Relaxed structures from a DFT study of interstitial H in amorphous InGaZnO4 of low density (5.24 g/cm³)

They can include metastable forms and reference structures, such as a clean host or a free molecule. Learned potentials proposed many of the starting structures, and made any amorphous part.

A periodic cell (Ga24HIn24O96Zn24, charge -1), relaxed in r2SCAN:
169
Lattice="13.1922 0 0 0 13.1922 0 0 0 13.1922" pbc="T T T"
O 3.617 1.802 0.092
O 10.032 6.724 0.241
O 11.473 2.667 0.312
Ga 8.187 0.715 0.4
O 12.287 11.715 0.43
In 11.55 0.482 0.543
O 6.238 8.353 0.533
O 2.66 12.616 0.536
Zn 12.918 3.914 0.749
O 7.168 5.446 0.713
O 0.463 0.818 1.016
Ga 9.862 3.3 1.002
O 12.847 5.88 1.133
O 8.42 2.262 1.357
O 1.399 9.817 1.511
Zn 7.14 11.199 1.472
In 0.966 11.877 1.548
O 5.309 12.108 1.662
O 3.165 4.617 1.833
Zn 4.215 6.286 1.826
O 8.32 12.704 1.78
In 4.038 0.566 1.999
In 10.78 6.504 2.134
O 2.552 7.315 2.101
Zn 1.006 2.098 2.366
O 10.137 4.498 2.353
Zn 5.877 8.617 2.431
In 1.31 5.692 2.502
Ga 7.324 5.899 2.491
O 10.933 0.461 2.574
O 0.349 3.828 2.762
Ga 2.451 9.001 2.836
O 4.19 9.533 2.777
O 5.423 1.969 2.899
Zn 7.29 2.425 2.91
O 8.745 7.004 2.948
O 2.756 1.871 3.024
O 5.678 6.7 2.986
O 7.082 10.018 3.02
Zn 4.038 3.367 3.105
Ga 9.239 0.007 3.34
O 7.161 4.314 3.445
O 0.089 11.96 3.407
O 11.789 7.566 3.526
O 3.102 12.389 3.482
In 4.847 11.244 3.733
Ga 12.254 0.205 3.865
Zn 8.245 8.694 3.943
O 0.374 1.468 4.215
O 8.629 1.553 4.202
Zn 9.901 4.48 4.258
O 6.094 12.792 4.377
O 1.041 6.205 4.496
O 1.655 9.276 4.468
O 9.154 11.798 4.536
O 4.248 4.379 4.692
In 2.284 0.578 4.809
O 11.708 4.836 4.806
Zn 4.982 6.15 4.827
Zn 11.411 8.924 4.846
Zn 5.449 1.296 4.92
In 0.052 3.457 4.944
Ga 12.448 6.482 4.924
Zn 0.665 10.88 4.94
O 11.252 0.238 5.347
Ga 7.079 4.208 5.284
O 7.014 8.009 5.313
O 9.577 9.152 5.319
O 4.065 7.668 5.549
In 7.308 11.535 5.52
O 5.468 10.466 5.646
O 8.786 4.831 5.676
O 3.753 1.666 5.803
In 1.986 7.663 5.769
O 12.171 10.409 5.831
Zn 10.642 11.625 5.811
O 6.686 2.54 5.893
Ga 8.246 1.537 6.045
Ga 3.516 3.489 6.135
Ga 5.502 8.695 6.074
O 1.427 12.312 6.071
O 1.71 3.786 6.153
O 6.271 5.562 6.24
Zn 8.018 6.586 6.171
O 12.169 7.614 6.298
O 12.485 2.79 6.828
O 7.699 13.171 6.803
Ga 9.322 9.078 7.122
In 11.405 1.153 7.189
O 9.501 2.244 7.253
O 8.005 10.441 7.394
Zn 12.425 9.119 7.516
O 4.218 4.221 7.671
O 8.838 7.4 7.696
O 10.482 12.503 7.742
Zn 0.74 3.482 7.85
Ga 1.229 12.204 7.858
Zn 6.055 4.867 8.04
Ga 1.09 6.696 7.995
O 5.629 8.581 7.966
H 3.348 5.796 8.063
O 10.651 9.694 8.256
Zn 8.547 12.355 8.268
O 13.107 0.237 8.507
O 0.377 10.659 8.531
O 2.902 6.465 8.639
Ga 9.254 3.428 8.659
O 7.819 4.575 8.739
Ga 6.866 9.741 8.711
O 0.28 5.226 8.771
O 2.765 12.592 8.762
O 0.049 7.888 9.02
In 11.689 11.575 9.139
O 1.924 2.878 9.254
O 10.37 4.811 9.412
In 4.418 7.675 9.431
In 8.82 6.379 9.5
O 6.065 11.166 9.517
O 3.149 9.431 9.631
Zn 2.743 1.116 9.654
In 3.86 3.925 9.709
O 5.276 5.655 9.746
Zn 11.975 6.242 9.713
In 4.037 11.321 9.742
O 4.457 1.939 9.946
O 7.975 8.944 9.918
O 9.632 2.278 10.133
In 1.112 9.258 10.148
Zn 9.889 9.368 10.113
O 8.59 12.5 10.156
Ga 13.032 0.963 10.262
O 12.527 2.695 10.402
O 10.506 7.388 10.486
O 11.548 10.277 10.723
O 11.531 13.149 10.665
Ga 9.754 0.56 10.794
In 0.872 4.083 10.769
Zn 6.89 12.139 11.134
O 1.414 0.684 11.169
In 10.911 3.704 11.2
O 2.722 4.845 11.189
O 5.484 8.079 11.16
O 7.833 6.4 11.389
O 4.556 12.558 11.363
O 12.464 5.311 11.499
In 5.169 1.57 11.811
In 5.908 5.623 11.792
O 1.468 7.808 11.898
O 0.946 10.48 11.86
In 7.326 9.001 11.989
O 5.189 3.703 12.069
O 9.321 9.38 12.244
O 6.913 0.64 12.306
Ga 10.52 8.038 12.269
Ga 12.307 10.408 12.367
O 9.764 0.561 12.645
O 9.416 4.095 12.565
Zn 13.172 6.831 12.643
O 6.63 10.911 12.678
Ga 4.66 8.101 12.813
Ga 1.851 1.137 12.903
O 1.267 3.145 12.892
Ga 8.632 5.7 12.892
O 12.12 8.609 12.93
O 3.59 9.566 12.87
In 3.289 4.028 13.024
Ga 1.771 9.232 13.003
O 4.328 6.31 13.059
In 4.462 11.44 13.104

A periodic cell (Ga24HIn24O96Zn24, charge -1), relaxed in HSE06:
169
Lattice="13.1922 0 0 0 13.1922 0 0 0 13.1922" pbc="T T T"
O 3.615 1.774 0.095
O 10.038 6.698 0.229
Ga 8.196 0.732 0.398
O 11.486 2.642 0.393
O 12.278 11.712 0.413
O 6.223 8.379 0.5
In 11.543 0.475 0.573
O 2.646 12.603 0.553
O 7.182 5.452 0.702
Zn 12.928 3.902 0.772
O 0.458 0.802 1.018
Ga 9.88 3.304 1.025
O 12.879 5.865 1.129
O 8.43 2.274 1.357
O 1.405 9.815 1.49
Zn 7.138 11.22 1.473
In 0.939 11.861 1.522
O 5.296 12.115 1.657
O 3.171 4.616 1.811
Zn 4.209 6.29 1.783
O 8.324 12.72 1.778
In 4.038 0.56 2.02
In 10.733 6.515 2.134
O 2.552 7.312 2.104
Zn 1.014 2.08 2.373
O 10.141 4.511 2.372
Zn 5.861 8.623 2.398
In 1.321 5.688 2.5
Ga 7.316 5.902 2.478
O 10.939 0.416 2.595
O 0.38 3.82 2.782
Ga 2.453 9 2.821
O 4.184 9.547 2.778
O 5.422 1.966 2.905
Zn 7.29 2.435 2.905
O 8.724 7.022 2.92
O 2.762 1.86 3.027
O 5.671 6.701 2.957
O 7.071 10.013 2.998
Zn 4.033 3.368 3.105
Ga 9.235 13.185 3.349
O 7.156 4.325 3.442
O 0.118 11.954 3.396
O 11.759 7.527 3.53
O 3.152 12.405 3.52
In 4.868 11.239 3.734
Ga 12.272 0.18 3.871
Zn 8.224 8.702 3.946
O 0.385 1.447 4.222
O 8.637 1.543 4.203
Zn 9.95 4.472 4.286
O 6.094 12.789 4.392
O 1.05 6.231 4.475
O 1.672 9.272 4.459
O 9.135 11.8 4.559
O 4.22 4.397 4.684
In 2.296 0.567 4.82
O 11.747 4.811 4.839
Zn 5 6.156 4.815
Zn 5.445 1.3 4.923
In 0.072 3.428 4.948
Ga 12.464 6.466 4.92
Zn 11.386 8.887 4.859
Zn 0.674 10.871 4.941
Ga 7.1 4.212 5.276
O 6.999 7.99 5.309
O 9.558 9.132 5.337
O 11.279 0.207 5.353
O 4.075 7.665 5.562
O 5.488 10.463 5.64
In 7.297 11.565 5.552
O 8.793 4.848 5.662
In 2.004 7.662 5.75
O 3.742 1.68 5.799
O 12.171 10.384 5.81
Zn 10.645 11.606 5.813
O 6.704 2.546 5.878
Ga 8.251 1.538 6.042
Ga 3.506 3.503 6.125
Ga 5.506 8.699 6.077
O 1.433 12.308 6.079
O 1.704 3.8 6.155
O 6.273 5.543 6.239
Zn 8.009 6.587 6.19
O 12.159 7.59 6.294
O 12.502 2.752 6.821
O 7.695 13.189 6.819
Ga 9.302 9.077 7.137
In 11.415 1.132 7.178
O 9.517 2.232 7.246
O 8.002 10.451 7.4
Zn 12.414 9.109 7.504
O 4.205 4.218 7.67
O 8.793 7.413 7.734
O 10.494 12.497 7.748
Zn 0.729 3.499 7.849
Ga 1.228 12.21 7.865
Zn 6.05 4.847 8.04
Ga 1.096 6.709 7.981
O 5.631 8.604 7.97
H 3.356 5.818 8.068
O 10.647 9.688 8.248
Zn 8.559 12.37 8.275
O 13.111 0.241 8.511
O 0.371 10.671 8.545
O 2.914 6.493 8.632
Ga 9.254 3.405 8.653
O 7.826 4.55 8.722
Ga 6.852 9.775 8.717
O 0.293 5.242 8.764
O 2.765 12.598 8.765
O 0.065 7.902 9.012
In 11.692 11.573 9.143
O 1.906 2.879 9.261
O 10.373 4.798 9.391
In 4.433 7.683 9.419
In 8.83 6.334 9.493
O 6.044 11.209 9.489
O 3.161 9.446 9.631
Zn 2.745 1.12 9.669
In 3.827 3.93 9.689
Zn 11.992 6.254 9.71
In 4.032 11.336 9.74
O 5.259 5.639 9.753
O 7.959 9.028 9.947
O 4.445 1.971 9.983
O 9.636 2.286 10.137
In 1.138 9.254 10.134
Zn 9.876 9.358 10.108
O 8.572 12.545 10.158
Ga 13.03 0.962 10.264
O 12.528 2.69 10.446
O 10.487 7.378 10.481
O 11.524 13.157 10.639
O 11.479 10.315 10.736
Ga 9.759 0.569 10.804
In 0.871 4.07 10.784
O 5.496 8.11 11.126
Zn 6.87 12.173 11.124
O 1.407 0.685 11.175
In 10.911 3.723 11.174
O 2.722 4.804 11.202
O 7.828 6.322 11.353
O 4.546 12.56 11.366
O 12.472 5.311 11.48
In 5.174 1.591 11.83
In 5.898 5.602 11.787
O 0.916 10.468 11.833
O 1.468 7.821 11.888
In 7.314 9.055 11.994
O 5.202 3.698 12.144
O 6.911 0.667 12.317
Ga 10.503 8.024 12.266
O 9.301 9.349 12.286
Ga 12.286 10.398 12.354
O 9.466 4.091 12.578
Zn 13.181 6.831 12.65
O 9.777 0.566 12.652
O 6.619 10.944 12.672
Ga 4.662 8.122 12.766
O 3.59 9.585 12.849
Ga 1.848 1.116 12.911
O 1.274 3.126 12.906
Ga 8.635 5.679 12.871
O 12.107 8.601 12.903
In 3.285 3.988 13.03
O 4.338 6.338 13.021
Ga 1.774 9.247 12.98
In 4.453 11.456 13.105

A periodic cell (Ga24HIn24O96Zn24, charge -1), relaxed in r2SCAN:
169
Lattice="13.1922 0 0 0 13.1922 0 0 0 13.1922" pbc="T T T"
O 3.636 1.811 0.066
O 10.04 6.644 0.221
O 11.505 2.627 0.313
Ga 8.212 0.686 0.391
O 12.36 11.682 0.403
In 11.586 0.434 0.522
O 6.195 8.337 0.544
O 2.687 12.596 0.501
Zn 12.935 3.884 0.747
O 7.155 5.42 0.706
O 0.501 0.804 0.994
Ga 9.896 3.259 1.007
O 12.858 5.84 1.154
O 8.454 2.223 1.359
Zn 7.148 11.161 1.461
O 1.425 9.791 1.554
In 1.016 11.859 1.567
O 5.309 12.055 1.645
O 3.182 4.578 1.799
Zn 4.242 6.241 1.818
O 8.334 12.661 1.762
In 4.064 0.536 1.969
In 10.789 6.469 2.121
O 2.577 7.277 2.107
Zn 1.024 2.063 2.364
O 10.178 4.454 2.36
In 1.345 5.648 2.502
Ga 7.338 5.865 2.479
Zn 5.889 8.581 2.452
O 10.959 0.398 2.555
O 0.372 3.792 2.762
O 4.198 9.476 2.826
O 5.447 1.937 2.861
Zn 7.316 2.387 2.903
O 8.764 6.966 2.932
Ga 2.46 8.942 2.886
O 2.778 1.824 3.001
O 5.691 6.658 2.989
O 7.114 9.978 3.006
Zn 4.051 3.326 3.075
Ga 9.262 13.143 3.32
O 7.195 4.277 3.429
O 0.104 11.912 3.412
O 3.081 12.338 3.429
O 11.816 7.524 3.514
In 4.84 11.219 3.718
Ga 12.265 0.157 3.864
Zn 8.292 8.667 3.924
O 0.386 1.424 4.203
O 8.652 1.496 4.18
Zn 9.936 4.46 4.259
O 6.109 12.755 4.338
O 1.104 6.138 4.512
O 1.663 9.185 4.528
O 9.179 11.738 4.52
O 4.244 4.332 4.666
In 2.293 0.52 4.787
O 11.74 4.814 4.827
Zn 4.97 6.099 4.821
Zn 11.492 8.904 4.838
Zn 5.479 1.262 4.886
In 0.072 3.412 4.943
Ga 12.504 6.447 4.891
Zn 0.685 10.818 4.942
O 11.251 0.226 5.338
Ga 7.113 4.18 5.266
O 7.047 8.01 5.298
O 9.644 9.036 5.304
In 7.32 11.502 5.489
O 4.085 7.622 5.571
O 5.473 10.448 5.631
O 8.814 4.813 5.67
O 3.779 1.591 5.753
In 2.004 7.559 5.843
O 12.177 10.403 5.839
Zn 10.654 11.611 5.816
O 6.719 2.505 5.851
Ga 8.273 1.499 6.021
Ga 5.52 8.675 6.038
Ga 3.547 3.411 6.113
O 1.739 3.693 6.145
Zn 8.034 6.573 6.147
O 1.441 12.258 6.057
O 6.293 5.541 6.199
O 12.44 7.646 6.238
O 12.491 2.768 6.828
O 7.72 13.133 6.774
Ga 9.346 9.047 7.1
In 11.425 1.122 7.19
O 9.514 2.21 7.241
O 8.038 10.414 7.356
Zn 12.446 9.105 7.542
O 4.333 4.004 7.642
O 8.853 7.372 7.685
O 10.504 12.472 7.745
Zn 0.756 3.467 7.835
Ga 1.234 12.151 7.847
O 5.665 8.585 7.934
Zn 6.059 4.828 7.989
Ga 1.169 6.683 8.141
O 10.659 9.657 8.253
Zn 8.564 12.345 8.255
O 13.122 0.201 8.495
Ga 9.255 3.396 8.643
O 0.404 10.612 8.551
O 7.818 4.544 8.725
Ga 6.895 9.755 8.684
O 2.78 12.615 8.696
O 0.319 5.187 8.808
O 13.165 7.872 9.039
In 11.712 11.529 9.146
O 1.923 2.856 9.254
O 10.38 4.782 9.392
In 4.457 7.728 9.387
In 8.831 6.338 9.477
O 2.541 6.903 9.482
O 6.115 11.204 9.466
Zn 2.728 1.101 9.625
In 3.877 3.866 9.642
O 5.206 5.683 9.631
O 3.247 9.532 9.61
Zn 11.974 6.236 9.729
In 4.091 11.409 9.68
O 4.455 1.88 9.925
O 7.957 8.944 9.923
O 9.63 2.252 10.12
In 1.266 9.087 10.149
Zn 9.867 9.338 10.11
O 8.605 12.487 10.142
Ga 13.042 0.929 10.246
H 2.533 6.228 10.235
O 12.511 2.652 10.388
O 10.479 7.364 10.489
O 11.549 13.124 10.658
Ga 9.776 0.534 10.785
In 0.849 4.025 10.766
O 11.426 10.314 10.767
O 2.7 4.889 11.083
Zn 6.919 12.13 11.127
O 1.425 0.664 11.156
In 10.902 3.677 11.187
O 5.492 7.987 11.179
O 7.835 6.328 11.356
O 4.595 12.557 11.358
O 12.454 5.28 11.5
In 5.878 5.649 11.68
In 5.182 1.552 11.786
O 0.945 10.369 11.816
O 5.143 3.72 11.922
O 1.498 7.727 11.998
In 7.3 8.969 11.999
O 6.931 0.637 12.302
Ga 10.489 8 12.277
O 9.274 9.318 12.309
Ga 12.32 10.362 12.339
O 9.79 0.53 12.637
O 9.418 4.036 12.568
Zn 13.144 6.795 12.665
O 6.629 10.89 12.656
O 1.296 3.165 12.842
Ga 4.629 8.058 12.823
Ga 1.887 1.109 12.884
Ga 8.615 5.637 12.878
O 12.101 8.568 12.916
O 3.579 9.534 12.863
In 3.297 4.061 12.964
O 4.316 6.254 13.038
Ga 1.759 9.195 13.046
In 4.474 11.401 13.071

A periodic cell (Ga24HIn24O96Zn24, charge -1), relaxed in HSE06:
169
Lattice="13.1922 0 0 0 13.1922 0 0 0 13.1922" pbc="T T T"
O 3.632 1.788 0.071
O 10.038 6.633 0.216
Ga 8.22 0.705 0.387
O 11.518 2.605 0.397
O 12.34 11.682 0.39
O 6.19 8.359 0.513
O 2.675 12.584 0.52
In 11.575 0.434 0.553
O 7.174 5.425 0.703
Zn 12.948 3.876 0.765
O 0.497 0.792 0.991
Ga 9.913 3.266 1.028
O 12.886 5.832 1.151
O 8.462 2.237 1.356
O 1.433 9.789 1.531
Zn 7.148 11.183 1.464
In 0.985 11.843 1.53
O 5.301 12.062 1.64
O 3.186 4.579 1.777
Zn 4.238 6.245 1.784
O 8.34 12.679 1.758
In 4.063 0.527 1.99
In 10.752 6.479 2.121
O 2.577 7.274 2.109
Zn 1.031 2.046 2.369
O 10.178 4.47 2.376
Zn 5.875 8.587 2.421
In 1.355 5.646 2.501
Ga 7.338 5.868 2.472
O 10.966 0.357 2.575
O 0.406 3.786 2.778
O 4.194 9.489 2.825
O 5.446 1.932 2.868
Zn 7.316 2.396 2.897
O 8.748 6.985 2.915
Ga 2.462 8.943 2.871
O 2.782 1.813 3.001
O 5.689 6.66 2.964
O 7.101 9.974 2.988
Zn 4.046 3.325 3.07
Ga 9.259 13.133 3.327
O 7.192 4.287 3.429
O 0.142 11.911 3.397
O 11.788 7.486 3.521
O 3.139 12.353 3.471
In 4.867 11.211 3.72
Ga 12.286 0.134 3.867
Zn 8.269 8.674 3.931
O 0.399 1.406 4.207
O 8.663 1.49 4.181
Zn 9.987 4.451 4.286
O 6.114 12.751 4.355
O 1.111 6.171 4.493
O 1.682 9.181 4.519
O 9.16 11.745 4.54
O 4.214 4.351 4.655
In 2.305 0.507 4.794
Zn 4.995 6.102 4.809
Zn 5.473 1.264 4.891
In 0.096 3.385 4.945
O 11.782 4.787 4.851
Ga 12.517 6.432 4.895
Zn 11.454 8.86 4.856
Zn 0.695 10.811 4.942
O 11.284 0.188 5.343
Ga 7.138 4.18 5.26
O 7.034 7.99 5.303
O 9.615 9.043 5.327
In 7.313 11.529 5.523
O 4.1 7.615 5.589
O 5.494 10.443 5.627
O 3.764 1.606 5.746
O 8.825 4.826 5.66
O 6.737 2.508 5.838
In 2.032 7.559 5.823
O 12.181 10.373 5.815
Zn 10.658 11.586 5.814
Ga 8.279 1.498 6.017
Ga 3.537 3.425 6.1
O 1.734 3.723 6.149
Ga 5.526 8.677 6.05
O 1.446 12.257 6.064
O 6.299 5.517 6.198
Zn 8.028 6.568 6.168
O 12.371 7.606 6.253
O 12.51 2.728 6.817
O 7.717 13.151 6.791
Ga 9.321 9.046 7.12
In 11.435 1.099 7.176
O 9.531 2.196 7.233
O 8.027 10.423 7.37
Zn 12.435 9.098 7.526
O 4.33 3.981 7.639
O 8.808 7.384 7.724
O 10.515 12.463 7.747
Zn 0.742 3.484 7.833
O 5.653 8.606 7.948
Ga 1.232 12.163 7.851
Zn 6.055 4.804 7.988
Ga 1.166 6.697 8.123
O 10.652 9.652 8.248
Zn 8.577 12.356 8.262
O 13.124 0.209 8.498
Ga 9.258 3.374 8.635
O 0.393 10.629 8.554
O 7.828 4.52 8.705
Ga 6.875 9.785 8.696
O 2.775 12.615 8.708
O 0.325 5.203 8.8
O 13.184 7.889 9.035
In 11.711 11.526 9.148
O 1.903 2.856 9.258
O 10.384 4.77 9.371
O 2.567 6.877 9.44
In 4.462 7.725 9.386
O 6.084 11.235 9.449
In 8.84 6.295 9.471
Zn 2.73 1.103 9.643
In 3.842 3.873 9.616
O 5.195 5.665 9.635
O 3.238 9.531 9.622
Zn 11.989 6.248 9.724
In 4.074 11.408 9.692
O 4.438 1.917 9.967
O 7.941 9.021 9.951
O 9.635 2.26 10.123
In 1.26 9.11 10.14
Zn 9.861 9.327 10.105
O 8.584 12.531 10.145
Ga 13.037 0.929 10.249
H 2.54 6.227 10.199
O 12.513 2.65 10.434
O 10.462 7.354 10.485
O 11.539 13.128 10.63
Ga 9.778 0.544 10.793
In 0.85 4.02 10.778
O 11.396 10.332 10.769
O 2.703 4.864 11.086
Zn 6.892 12.165 11.117
O 1.416 0.666 11.163
In 10.903 3.698 11.16
O 5.509 7.998 11.152
O 7.832 6.252 11.325
O 4.581 12.559 11.361
O 12.461 5.282 11.482
In 5.868 5.636 11.671
In 5.185 1.579 11.808
O 0.922 10.371 11.806
O 5.161 3.721 11.999
O 1.49 7.75 11.973
In 7.294 9.021 12.001
O 6.925 0.664 12.313
Ga 10.477 7.988 12.274
O 9.264 9.295 12.332
Ga 12.3 10.355 12.333
O 9.801 0.538 12.642
O 9.472 4.039 12.581
Zn 13.154 6.798 12.671
O 6.62 10.919 12.651
O 1.304 3.158 12.846
Ga 4.637 8.075 12.784
O 3.586 9.55 12.842
Ga 1.887 1.094 12.889
Ga 8.618 5.619 12.862
O 12.089 8.563 12.897
In 3.296 4.037 12.963
O 4.324 6.28 13.008
Ga 1.769 9.209 13.02
In 4.469 11.417 13.074
